Relaxed structures from a DFT study of Ti on Sc's site in ScAl7N8 (Cm)

They can include metastable forms and reference structures, such as a clean host or a free molecule. Learned potentials proposed many of the starting structures, and made any amorphous part.

A periodic cell (Al28N32Sc3Ti, charge +1), relaxed in HSE06:
64
Lattice="-5.0116 6.3218 5.4805 5.0116 6.3218 -5.4805 -5.0257 6.3218 -5.484" pbc="T T T"
Al 0.032 11.068 -8.215
N -0.623 9.506 -7.433
Al -2.511 9.492 -7.333
Al -2.45 12.643 -7.306
N -0.528 12.643 -7.297
Ti -5.007 6.321 -5.478
Al 0.015 6.321 -5.46
N 1.955 6.321 -5.468
Al -4.977 9.48 -5.477
N -3.033 9.486 -5.471
Sc -0.019 9.49 -5.484
N 2.061 9.468 -5.477
N -2.971 12.644 -5.485
Al -4.976 15.807 -5.477
N -3.032 15.801 -5.472
N -5.564 7.884 -4.563
Al 2.534 7.896 -4.551
N -5.564 17.402 -4.563
N -0.612 7.81 -4.511
Al -2.489 7.903 -4.533
N -5.598 10.946 -4.499
Al -2.472 11.086 -4.534
N -0.583 11.159 -4.469
Al -2.472 14.201 -4.534
N -5.598 14.341 -4.499
N -3.08 4.728 -2.726
Al 0.027 4.766 -2.746
N 1.947 4.758 -2.742
Al -4.98 7.897 -2.733
N -3.08 7.915 -2.726
Al 0.026 7.877 -2.746
N 1.947 7.885 -2.742
Al -4.987 11.037 -2.736
N -3.068 11.058 -2.715
Al 0.042 11.067 -2.717
N -3.068 14.227 -2.715
Al -4.987 14.25 -2.735
N -5.634 9.459 -1.953
N -0.616 6.321 -1.931
Al -7.522 9.473 -1.854
Al -2.437 3.16 -1.824
N -0.519 3.165 -1.826
Al -2.502 6.322 -1.839
Al -2.436 9.482 -1.823
N -0.518 9.478 -1.826
Al -7.47 12.644 -1.849
N -5.559 12.643 -1.826
Al -2.52 12.643 -1.821
N -0.576 12.644 -1.802
Al -4.977 6.322 0.04
N -3.019 6.321 0.02
Sc -0.015 6.322 0.008
Sc -5.031 9.475 -0.004
N -2.951 9.497 0.004
N -8.1 12.643 -0.006
Al -2.459 4.717 0.944
Al -2.459 7.925 0.944
Al -7.501 11.062 0.947
Al -2.478 11.068 0.93
N -5.595 7.806 1.012
N -5.624 11.155 0.97
N -3.07 4.751 2.76
Al -4.97 7.898 2.763
N -3.07 7.892 2.76

A periodic cell (Al28N32Sc3Ti, net moment 1 μB), relaxed in HSE06:
64
Lattice="-5.0116 6.3218 5.4805 5.0116 6.3218 -5.4805 -5.0257 6.3218 -5.484" pbc="T T T"
Al 0.03 11.047 -8.23
N -0.628 9.491 -7.428
Al -2.515 9.484 -7.336
Al -2.441 12.643 -7.317
N -0.523 12.643 -7.318
N -3.003 6.321 -5.476
Al 0.03 6.321 -5.463
N 1.985 6.321 -5.468
Ti 4.975 6.32 -5.454
Al -4.976 9.486 -5.475
N -3.027 9.49 -5.477
Sc -0.017 9.486 -5.488
N 2.055 9.48 -5.488
N -2.959 12.643 -5.492
Al -4.976 15.799 -5.475
N -3.026 15.796 -5.477
Al 2.555 7.916 -4.551
N -0.594 7.811 -4.512
Al -2.485 7.88 -4.547
N -5.579 7.976 -4.537
N -5.6 10.971 -4.509
Al -2.466 11.081 -4.54
N -0.581 11.156 -4.491
Al -2.466 14.205 -4.54
N -5.6 14.315 -4.509
N -5.578 17.31 -4.536
Al 0.03 4.761 -2.751
Al -4.982 7.917 -2.751
Al 0.029 7.881 -2.751
N -3.076 4.725 -2.73
N 1.946 4.757 -2.74
N -3.076 7.917 -2.73
N 1.945 7.885 -2.74
Al -4.994 11.044 -2.743
N -3.081 11.052 -2.729
Al 0.034 11.089 -2.723
Al -4.994 14.242 -2.742
N -3.081 14.234 -2.729
N -0.619 6.321 -1.943
Al -7.526 9.48 -1.856
N -5.639 9.473 -1.948
N -0.618 12.644 -1.9
Al -2.435 3.159 -1.832
N -0.517 3.167 -1.834
Al -2.506 6.321 -1.85
Al -2.435 9.483 -1.832
N -0.517 9.476 -1.834
Al -7.483 12.642 -1.818
N -5.55 12.643 -1.828
Al -2.505 12.643 -1.842
Al -4.98 6.321 0.024
N -3.026 6.321 0.009
Sc -0.002 6.321 -0.01
Sc -5.028 9.479 -0.008
N -2.956 9.484 -0.007
Al -2.461 4.724 0.938
Al -2.461 7.918 0.939
Al -2.456 11.048 0.93
Al -7.495 11.084 0.933
N -5.592 7.809 0.989
N -5.604 11.153 0.969
N -3.07 4.753 2.751
Al -4.977 7.876 2.757
N -3.07 7.889 2.751

A periodic cell (Al28N32Sc3Ti, charge -1, net moment 2 μB), relaxed in HSE06:
64
Lattice="-5.0116 6.3218 5.4805 5.0116 6.3218 -5.4805 -5.0257 6.3218 -5.484" pbc="T T T"
Al 0.033 11.036 -8.22
N -0.628 9.476 -7.404
Al -2.512 9.482 -7.326
Al -2.435 12.643 -7.316
N -0.52 12.644 -7.307
N -2.986 6.322 -5.482
Al 0.031 6.321 -5.453
N 2.003 6.323 -5.466
N -3.027 9.489 -5.47
Sc -0.013 9.471 -5.477
N 2.054 9.486 -5.487
Sc -5.012 12.644 -5.489
N -2.945 12.642 -5.484
Al -4.978 15.812 -5.45
N -3.028 15.797 -5.468
Al -4.976 9.477 -5.448
Al -2.505 7.857 -4.555
N -0.594 7.808 -4.496
Al 2.579 7.926 -4.532
N -5.599 8.048 -4.466
N -5.598 10.989 -4.506
Al -2.457 11.074 -4.538
N -0.574 11.144 -4.503
Al -2.458 14.211 -4.539
N -5.598 14.299 -4.507
N -5.598 17.239 -4.465
N -3.071 4.725 -2.719
Al 0.024 4.76 -2.739
N 1.935 4.756 -2.722
Al -4.98 7.931 -2.741
N -3.072 7.918 -2.719
Al 0.022 7.882 -2.739
N 1.934 7.886 -2.72
Al -4.999 11.045 -2.736
N -3.087 11.046 -2.732
Al 0.039 11.091 -2.73
Al -4.997 14.24 -2.738
N -3.085 14.241 -2.731
N -0.633 12.644 -1.999
N -0.623 6.321 -1.929
N -5.643 9.488 -1.921
Al -2.492 12.642 -1.853
Al -2.433 3.158 -1.827
N -0.515 3.16 -1.824
Al -2.509 6.322 -1.846
Al -7.527 9.483 -1.846
Al -2.436 9.486 -1.826
N -0.518 9.481 -1.825
Al -7.489 12.643 -1.792
N -5.544 12.644 -1.823
Al -4.982 6.321 0.027
N -3.029 6.321 0.014
Sc -5.025 9.495 0.003
N -2.959 9.479 -0.005
Ti -0.178 12.643 -0.005
Al -2.456 4.725 0.943
Al -2.456 7.918 0.941
Al -2.432 11.04 0.946
Al -7.516 11.108 0.925
N -5.587 7.82 0.976
N -5.606 11.156 0.985
N -3.065 4.752 2.75
Al -4.971 7.874 2.749
N -3.063 7.892 2.75

A periodic cell (Al28N32Sc3Ti, charge -3, net moment 2 μB), relaxed in HSE06:
64
Lattice="-5.0116 6.3218 5.4805 5.0116 6.3218 -5.4805 -5.0257 6.3218 -5.484" pbc="T T T"
Al 0.053 11.134 -8.297
N -0.57 9.507 -7.515
Al -2.445 9.526 -7.379
Al -2.445 12.66 -7.287
Al -2.501 15.774 -7.324
N -0.534 12.64 -7.225
Sc -0.239 9.52 -5.491
N 1.884 9.493 -5.496
N -2.708 9.649 -5.53
Sc -5.022 12.58 -5.467
N -3.018 15.781 -5.451
Al -4.901 9.243 -5.424
N -2.957 12.679 -5.449
Al -4.982 15.849 -5.45
Ti -4.873 6.644 -5.282
Al -2.664 7.897 -4.59
N -5.592 17.349 -4.56
N -0.621 7.802 -4.483
Al 2.271 7.888 -4.533
N -5.571 10.865 -4.522
Al -2.393 11.154 -4.502
Al -2.433 14.218 -4.504
N -5.57 14.298 -4.532
N -5.995 7.951 -4.414
N -0.522 11.219 -4.402
Al -4.947 7.845 -2.844
Al -4.978 10.996 -2.754
Al -4.959 14.245 -2.762
N -3.053 4.729 -2.717
Al 0.031 4.742 -2.723
N 1.949 4.786 -2.746
Al -0.055 7.885 -2.712
N 1.832 7.88 -2.655
N -3.067 11.058 -2.712
N -3.055 14.228 -2.708
N -2.998 7.943 -2.619
Al 0.055 11.121 -2.644
N -0.617 6.294 -1.906
N -5.617 9.439 -1.932
Al -7.443 12.627 -1.855
N -5.534 12.631 -1.896
Al -2.466 3.165 -1.782
N -0.546 3.189 -1.801
Al -2.495 6.322 -1.83
Al -2.415 9.503 -1.793
N -0.516 9.503 -1.801
Al -2.483 12.64 -1.78
N -0.613 12.633 -1.819
N -7.813 12.543 -0.066
N -2.986 6.304 0.043
Sc -4.998 9.455 0.005
N -2.938 9.495 0.026
Al -5.12 12.622 0.011
N -3.19 12.608 -0.006
Al -4.942 6.338 0.08
Al -2.461 4.647 0.934
Al -2.429 7.922 0.941
Al -7.473 11.058 0.944
Al -2.432 11.105 0.913
N -5.59 11.099 1.002
N -5.557 7.824 1.058
N -3.044 4.726 2.75
N -3.031 7.903 2.744
Al -4.954 7.871 2.897

A periodic cell (Al28N32Sc3Ti, charge -2, net moment 3 μB), relaxed in HSE06:
64
Lattice="-5.0116 6.3218 5.4805 5.0116 6.3218 -5.4805 -5.0257 6.3218 -5.484" pbc="T T T"
Al 0.01 11.079 -8.254
N -0.63 9.501 -7.442
Al -2.514 9.494 -7.335
Al -2.443 12.657 -7.291
N -0.531 12.65 -7.263
Al -0.031 6.328 -5.462
N 1.926 6.336 -5.464
Al -4.972 9.336 -5.493
N -2.984 9.518 -5.47
Sc -0.044 9.484 -5.498
N 2.02 9.485 -5.484
Sc -5.027 12.623 -5.48
N -2.957 12.656 -5.464
N -3.038 15.8 -5.448
Al -4.996 15.858 -5.448
Al -2.509 7.87 -4.57
N -0.591 7.831 -4.482
Al 2.52 7.916 -4.517
N -5.596 10.944 -4.519
Al -2.461 11.087 -4.527
N -0.574 11.146 -4.503
Al -2.449 14.216 -4.511
N -5.587 14.318 -4.525
N -5.586 17.352 -4.521
N -5.699 8.034 -4.364
Al -5 14.254 -2.754
N -3.095 4.744 -2.722
Al 0.027 4.784 -2.734
N 1.945 4.78 -2.725
Al -5.01 7.931 -2.7
N -3.092 7.924 -2.72
Al 0.012 7.895 -2.724
N 1.909 7.896 -2.685
Al -5.013 11.031 -2.747
N -3.112 11.037 -2.732
Al 0.02 11.077 -2.729
N -3.096 14.25 -2.719
N -0.709 12.571 -2.002
N -0.564 3.234 -1.852
N -0.636 6.338 -1.925
N -5.647 9.501 -1.872
N -5.542 12.653 -1.857
Al -2.454 3.18 -1.823
Al -2.521 6.329 -1.846
Al -7.53 9.491 -1.82
Al -2.444 9.492 -1.829
N -0.531 9.481 -1.823
Al -2.533 12.636 -1.833
Al -7.487 12.663 -1.807
Ti 0.069 0.191 -0.094
N -3.021 6.325 0.02
Sc -5.001 9.481 0.049
N -2.936 9.502 -0.003
N -7.83 12.609 0.007
Al -4.981 6.336 0.066
Al -2.451 4.709 0.94
Al -2.444 7.932 0.932
Al -7.483 11.082 0.946
Al -2.419 11.097 0.926
N -5.577 7.822 1.038
N -5.584 11.15 0.997
N -3.033 7.911 2.723
N -3.073 4.751 2.753
Al -4.964 7.856 2.902

A periodic cell (Al28N32Sc3Ti, charge +1), relaxed in DD-RSH-CAM:
64
Lattice="-5.0116 6.3218 5.4805 5.0116 6.3218 -5.4805 -5.0257 6.3218 -5.484" pbc="T T T"
Al 0.031 11.067 -8.217
N -0.624 9.508 -7.434
Al -2.511 9.493 -7.335
Al -2.448 12.643 -7.306
N -0.528 12.643 -7.297
Ti -5.007 6.321 -5.478
Al 0.013 6.321 -5.459
N 1.954 6.321 -5.468
Al -4.977 9.478 -5.476
N -3.032 9.486 -5.471
Sc -0.018 9.489 -5.485
N 2.063 9.467 -5.476
N -2.969 12.644 -5.484
Al -4.977 15.808 -5.476
N -3.032 15.801 -5.472
N -5.563 7.879 -4.566
Al 2.535 7.896 -4.551
N -5.563 17.407 -4.566
N -0.614 7.809 -4.511
Al -2.489 7.903 -4.532
N -5.598 10.945 -4.5
Al -2.47 11.087 -4.533
N -0.583 11.16 -4.467
Al -2.47 14.2 -4.533
N -5.598 14.342 -4.499
N -3.081 4.728 -2.726
Al 0.025 4.767 -2.747
N 1.945 4.759 -2.742
Al -4.98 7.897 -2.735
N -3.081 7.915 -2.726
Al 0.025 7.875 -2.747
N 1.946 7.884 -2.743
Al -4.988 11.035 -2.737
N -3.069 11.059 -2.715
Al 0.042 11.068 -2.717
N -3.069 14.227 -2.715
Al -4.989 14.253 -2.737
N -5.635 9.458 -1.955
N -0.617 6.321 -1.932
Al -7.522 9.472 -1.855
Al -2.435 3.16 -1.824
N -0.519 3.165 -1.826
Al -2.502 6.322 -1.84
Al -2.434 9.483 -1.823
N -0.518 9.478 -1.826
Al -7.47 12.644 -1.849
N -5.56 12.643 -1.826
Al -2.52 12.643 -1.821
N -0.574 12.644 -1.795
Al -4.978 6.322 0.044
N -3.018 6.321 0.021
Sc -0.013 6.322 0.007
Sc -5.03 9.475 -0.004
N -2.949 9.497 0.004
N -8.106 12.643 -0.006
Al -2.457 4.716 0.945
Al -2.457 7.927 0.944
Al -7.501 11.062 0.948
Al -2.476 11.068 0.93
N -5.595 7.805 1.014
N -5.626 11.156 0.97
N -3.07 4.751 2.76
Al -4.97 7.897 2.764
N -3.07 7.893 2.76

A periodic cell (Al28N32Sc3Ti, net moment 1 μB), relaxed in DD-RSH-CAM:
64
Lattice="-5.0116 6.3218 5.4805 5.0116 6.3218 -5.4805 -5.0257 6.3218 -5.484" pbc="T T T"
Al 0.029 11.044 -8.23
N -0.63 9.49 -7.427
Al -2.515 9.484 -7.337
Al -2.44 12.643 -7.317
N -0.524 12.643 -7.319
N -2.994 6.321 -5.479
Al 0.031 6.321 -5.46
N 1.988 6.321 -5.468
Ti 4.986 6.321 -5.458
Al -4.979 9.483 -5.471
N -3.028 9.491 -5.477
Sc -0.017 9.485 -5.487
N 2.055 9.48 -5.488
N -2.959 12.643 -5.492
Al -4.979 15.802 -5.471
N -3.027 15.795 -5.477
N -0.593 7.81 -4.511
Al -2.482 7.88 -4.547
Al 2.556 7.918 -4.55
N -5.581 7.975 -4.534
N -5.6 10.97 -4.509
Al -2.465 11.082 -4.54
N -0.582 11.156 -4.492
Al -2.465 14.204 -4.54
N -5.6 14.315 -4.508
N -5.58 17.311 -4.533
Al 0.028 4.762 -2.751
Al -4.983 7.92 -2.751
Al 0.028 7.88 -2.751
N -3.077 4.727 -2.732
N 1.944 4.757 -2.739
N -3.078 7.916 -2.731
N 1.944 7.885 -2.74
Al -4.995 11.042 -2.744
N -3.081 11.052 -2.729
Al 0.032 11.088 -2.725
Al -4.995 14.244 -2.744
N -3.081 14.234 -2.729
N -0.62 6.321 -1.943
Al -7.527 9.48 -1.857
N -5.641 9.474 -1.947
N -0.618 12.643 -1.903
Al -2.435 3.16 -1.833
N -0.518 3.167 -1.833
Al -2.507 6.321 -1.85
Al -2.434 9.482 -1.833
N -0.518 9.475 -1.833
Al -7.477 12.643 -1.822
N -5.547 12.643 -1.827
Al -2.504 12.643 -1.843
Al -4.982 6.321 0.026
N -3.026 6.321 0.01
Sc -0.002 6.321 -0.01
Sc -5.027 9.479 -0.007
N -2.956 9.483 -0.008
Al -2.459 4.723 0.939
Al -2.459 7.919 0.939
Al -2.455 11.046 0.931
Al -7.493 11.084 0.933
N -5.593 7.808 0.988
N -5.604 11.155 0.97
N -3.072 4.753 2.75
Al -4.979 7.876 2.755
N -3.072 7.889 2.751

A periodic cell (Al28N32Sc3Ti, charge -1, net moment 2 μB), relaxed in DD-RSH-CAM:
64
Lattice="-5.0116 6.3218 5.4805 5.0116 6.3218 -5.4805 -5.0257 6.3218 -5.484" pbc="T T T"
Al 0.024 11.034 -8.227
N -0.635 9.474 -7.403
Al -2.52 9.481 -7.323
Al -2.438 12.644 -7.314
N -0.526 12.642 -7.308
Al 0.019 6.322 -5.452
N 1.994 6.32 -5.466
N -3.035 9.487 -5.466
Sc -0.006 9.473 -5.481
N 2.057 9.484 -5.483
Sc -5.017 12.643 -5.49
N -2.95 12.644 -5.484
N -3.034 15.801 -5.467
Al -4.99 9.476 -5.444
Al -4.989 15.809 -5.441
Al -2.489 7.861 -4.554
N -0.583 7.814 -4.488
Al 2.581 7.919 -4.536
N -5.612 8.053 -4.461
N -5.605 10.99 -4.501
Al -2.464 11.076 -4.538
N -0.583 11.143 -4.512
Al -2.463 14.212 -4.538
N -5.605 14.295 -4.5
N -5.612 17.233 -4.462
N -3.075 4.726 -2.722
Al 0.026 4.76 -2.733
N 1.936 4.756 -2.72
Al -4.986 7.929 -2.746
N -3.073 7.917 -2.723
Al 0.028 7.884 -2.733
N 1.937 7.889 -2.721
Al -4.994 11.046 -2.739
N -3.084 11.043 -2.729
Al 0.03 11.098 -2.739
Al -4.996 14.242 -2.737
N -3.087 14.243 -2.73
N -0.645 12.642 -2.009
N -0.628 6.322 -1.933
N -5.643 9.492 -1.925
Al -2.492 12.644 -1.852
Al -2.436 3.159 -1.825
N -0.521 3.159 -1.825
Al -2.515 6.321 -1.846
Al -7.527 9.484 -1.842
Al -2.433 9.483 -1.826
N -0.517 9.486 -1.824
Al -7.479 12.643 -1.799
N -5.539 12.643 -1.83
Al -4.989 6.322 0.025
N -3.034 6.322 0.014
Sc -5.017 9.491 0
N -2.953 9.481 -0.004
N -7.937 12.643 -0.003
Ti -0.089 12.644 -0.006
Al -2.46 4.727 0.941
Al -2.461 7.917 0.942
Al -2.431 11.044 0.947
Al -7.501 11.104 0.927
N -5.594 7.822 0.97
N -5.594 11.151 0.992
N -3.068 4.75 2.75
Al -4.983 7.867 2.744
N -3.071 7.892 2.75

A periodic cell (Al28N32Sc3Ti, charge -2, net moment 3 μB), relaxed in DD-RSH-CAM:
64
Lattice="-5.0116 6.3218 5.4805 5.0116 6.3218 -5.4805 -5.0257 6.3218 -5.484" pbc="T T T"
Al 0.008 11.075 -8.254
N -0.629 9.498 -7.439
Al -2.514 9.49 -7.332
Al -2.444 12.655 -7.29
N -0.534 12.65 -7.265
Al -0.028 6.328 -5.46
N 1.927 6.334 -5.462
Al -4.973 9.333 -5.496
N -2.98 9.519 -5.465
Sc -0.043 9.486 -5.496
N 2.02 9.486 -5.484
N -2.956 12.657 -5.462
N -3.039 15.802 -5.449
Al -4.999 15.854 -5.445
Al -2.499 7.873 -4.568
N -0.587 7.831 -4.482
Al 2.523 7.917 -4.516
N -5.597 10.943 -4.518
Al -2.458 11.089 -4.526
N -0.573 11.15 -4.503
Al -2.447 14.217 -4.511
N -5.587 14.314 -4.524
N -5.594 17.336 -4.512
N -5.702 8.04 -4.364
Al -4.999 14.254 -2.754
N -3.098 4.747 -2.726
Al 0.023 4.785 -2.735
N 1.941 4.776 -2.722
Al -5.014 7.933 -2.704
N -3.093 7.924 -2.722
Al 0.013 7.895 -2.725
N 1.909 7.896 -2.685
Al -5.01 11.03 -2.749
N -3.11 11.038 -2.732
Al 0.016 11.085 -2.73
N -3.096 14.252 -2.719
N -0.711 12.577 -2.008
N -0.571 3.239 -1.855
N -0.638 6.34 -1.928
N -5.648 9.503 -1.875
N -5.541 12.652 -1.857
Al -2.455 3.184 -1.825
Al -2.523 6.329 -1.847
Al -7.531 9.491 -1.82
Al -2.444 9.492 -1.829
N -0.532 9.483 -1.825
Al -2.531 12.637 -1.834
Al -7.479 12.662 -1.809
Ti 0.071 0.175 -0.08
N -3.022 6.325 0.018
Sc -0.001 6.299 0.002
Sc -5.003 9.482 0.046
N -2.938 9.499 -0.003
N -7.823 12.614 0.005
Al -4.983 6.339 0.066
Al -2.449 4.709 0.939
Al -2.442 7.93 0.932
Al -7.481 11.087 0.944
Al -2.421 11.092 0.928
N -5.578 7.823 1.038
N -5.584 11.152 0.996
N -3.031 7.908 2.722
N -3.074 4.751 2.753
Al -4.963 7.859 2.903

A periodic cell (Al28N32Sc3Ti, charge -3, net moment 2 μB), relaxed in DD-RSH-CAM:
64
Lattice="-5.0116 6.3218 5.4805 5.0116 6.3218 -5.4805 -5.0257 6.3218 -5.484" pbc="T T T"
Al 0.053 11.128 -8.293
N -0.57 9.505 -7.512
Al -2.443 9.526 -7.376
Al -2.446 12.658 -7.285
Al -2.503 15.776 -7.324
N -0.538 12.636 -7.225
Sc -0.237 9.52 -5.489
N 1.887 9.494 -5.494
N -2.699 9.65 -5.527
Sc -5.022 12.582 -5.468
Al -4.913 9.245 -5.422
N -2.958 12.678 -5.447
Al -4.985 15.849 -5.448
N -3.019 15.782 -5.449
Ti -4.872 6.629 -5.283
Al -2.66 7.894 -4.593
N -5.595 17.344 -4.553
N -0.619 7.8 -4.483
Al 2.279 7.889 -4.53
N -5.574 10.87 -4.52
Al -2.389 11.155 -4.502
Al -2.434 14.218 -4.504
N -5.571 14.299 -4.531
N -5.993 7.946 -4.414
N -0.522 11.222 -4.402
Al -4.953 7.843 -2.843
Al -4.978 10.995 -2.755
Al -4.96 14.246 -2.762
N -3.053 4.73 -2.719
Al 0.028 4.743 -2.724
N 1.946 4.783 -2.744
Al -0.054 7.885 -2.713
N 1.831 7.881 -2.653
N -3.066 11.059 -2.712
N -3.057 14.229 -2.709
N -3.001 7.946 -2.621
Al 0.053 11.125 -2.646
N -0.62 6.296 -1.907
N -5.62 9.441 -1.933
Al -7.438 12.625 -1.855
N -5.532 12.631 -1.894
Al -2.466 3.166 -1.783
N -0.548 3.187 -1.805
Al -2.497 6.325 -1.833
Al -2.414 9.502 -1.794
N -0.516 9.504 -1.801
Al -2.482 12.642 -1.781
N -0.612 12.639 -1.825
N -7.812 12.538 -0.069
N -2.988 6.307 0.041
Sc -4.997 9.457 0.003
N -2.937 9.495 0.025
Al -5.113 12.622 0.014
N -3.183 12.609 -0.004
Al -4.945 6.338 0.081
Al -2.463 4.651 0.934
Al -2.428 7.924 0.942
Al -7.468 11.058 0.944
Al -2.432 11.102 0.917
N -5.588 11.101 1.002
N -5.56 7.826 1.052
N -3.047 4.727 2.75
N -3.031 7.902 2.745
Al -4.955 7.872 2.887

A periodic cell (Al28N32Sc3Ti, charge -3, net moment 4 μB), relaxed in DD-RSH-CAM:
64
Lattice="-5.0116 6.3218 5.4805 5.0116 6.3218 -5.4805 -5.0257 6.3218 -5.484" pbc="T T T"
Al 0.046 11.169 -8.328
N -0.604 9.525 -7.472
Al -2.483 9.5 -7.343
Al -2.451 12.651 -7.273
N -0.559 12.646 -7.208
Al -0.101 6.309 -5.466
N 1.863 6.321 -5.455
Al -4.956 9.325 -5.483
N -2.925 9.549 -5.47
Sc -0.11 9.507 -5.499
N 1.955 9.493 -5.488
Sc -5.028 12.616 -5.477
Al -4.995 15.843 -5.452
Ti -4.809 6.517 -5.358
N -2.965 12.656 -5.44
N -3.022 15.785 -5.446
Al -2.542 7.845 -4.559
N -5.646 17.295 -4.554
N -0.598 7.828 -4.479
Al 2.441 7.911 -4.526
N -5.589 10.937 -4.521
Al -2.444 11.102 -4.501
Al -2.442 14.206 -4.492
N -5.586 14.308 -4.525
N -5.815 8.089 -4.408
N -0.567 11.17 -4.444
Al -4.972 7.826 -2.806
Al -4.991 11.005 -2.752
Al -4.981 14.264 -2.756
N -3.055 4.718 -2.711
Al 0.024 4.755 -2.725
N 1.935 4.774 -2.713
N -3.033 7.948 -2.669
Al -0.009 7.889 -2.723
N 1.882 7.881 -2.673
N -3.088 11.045 -2.71
Al 0.027 11.101 -2.674
N -3.078 14.238 -2.703
N -0.631 6.318 -1.924
N -5.627 9.46 -1.907
Al -7.432 12.641 -1.854
N -5.514 12.643 -1.899
N -0.664 12.588 -1.873
Al -2.458 3.167 -1.801
N -0.56 3.204 -1.823
Al -2.515 6.324 -1.847
Al -7.509 9.468 -1.835
Al -2.429 9.499 -1.803
N -0.52 9.482 -1.811
Al -2.507 12.634 -1.784
N -7.678 12.57 -0.06
N -3.014 6.316 0.029
Sc -5.016 9.445 0.025
N -2.96 9.485 0.009
Al -4.977 6.331 0.091
Al -2.453 4.683 0.936
Al -2.443 7.929 0.936
Al -2.456 11.087 0.924
Al -7.468 11.074 0.951
N -5.569 11.106 1.007
N -5.573 7.807 1.077
N -3.062 4.736 2.747
N -3.027 7.899 2.731
Al -4.954 7.841 2.938

A periodic cell (Al28N32Sc3Ti, charge -2, net moment 1 μB), relaxed in DD-RSH-CAM:
64
Lattice="-5.0116 6.3218 5.4805 5.0116 6.3218 -5.4805 -5.0257 6.3218 -5.484" pbc="T T T"
Al 0.002 11.086 -8.258
N -0.621 9.503 -7.451
Al -2.508 9.494 -7.34
Al -2.439 12.658 -7.284
N -0.529 12.641 -7.228
Al 0.005 6.338 -5.481
N 1.947 6.335 -5.469
N -2.942 9.524 -5.471
Sc -0.05 9.495 -5.503
N 2.027 9.471 -5.486
N -2.959 12.655 -5.459
Al -4.991 15.849 -5.445
N -3.029 15.807 -5.444
Al -2.491 7.891 -4.573
N -0.587 7.824 -4.498
Al 2.524 7.915 -4.508
N -5.587 10.89 -4.527
Al -2.455 11.087 -4.526
N -0.565 11.146 -4.482
Al -2.442 14.212 -4.502
N -5.577 14.305 -4.534
N -5.587 17.35 -4.528
N -5.682 7.941 -4.324
Al 0.015 4.842 -2.776
Al -5.01 11.008 -2.756
Al -5.002 14.253 -2.762
N -3.118 4.768 -2.735
N 1.943 4.79 -2.735
Al -4.999 7.912 -2.659
N -3.086 7.927 -2.723
Al 0.013 7.902 -2.729
N 1.912 7.901 -2.687
N -3.107 11.042 -2.73
Al 0.038 11.046 -2.725
N -3.094 14.244 -2.713
N -0.608 3.348 -1.923
N -0.635 6.368 -1.93
N -5.636 9.486 -1.857
N -0.683 12.512 -1.946
N -5.547 12.646 -1.857
Al -2.463 3.205 -1.842
Al -2.516 6.333 -1.847
Al -7.519 9.487 -1.814
Al -2.443 9.493 -1.826
N -0.53 9.47 -1.82
Al -2.527 12.631 -1.841
Al -7.476 12.674 -1.82
Ti -0.036 0.249 -0.127
Al 0.052 2.924 -0.114
N -3.007 6.316 0.022
Sc -0.006 6.268 0
N -2.945 9.498 -0.001
N -7.965 12.642 -0.007
Al -4.972 6.339 0.103
Sc -5.017 9.478 0.082
Al -2.434 4.691 0.94
Al -2.437 7.927 0.931
Al -7.512 11.111 0.935
Al -2.415 11.085 0.926
N -5.612 11.194 0.955
N -5.574 7.814 1.088
N -3.015 7.91 2.716
N -3.057 4.746 2.759
Al -4.958 7.91 3.02
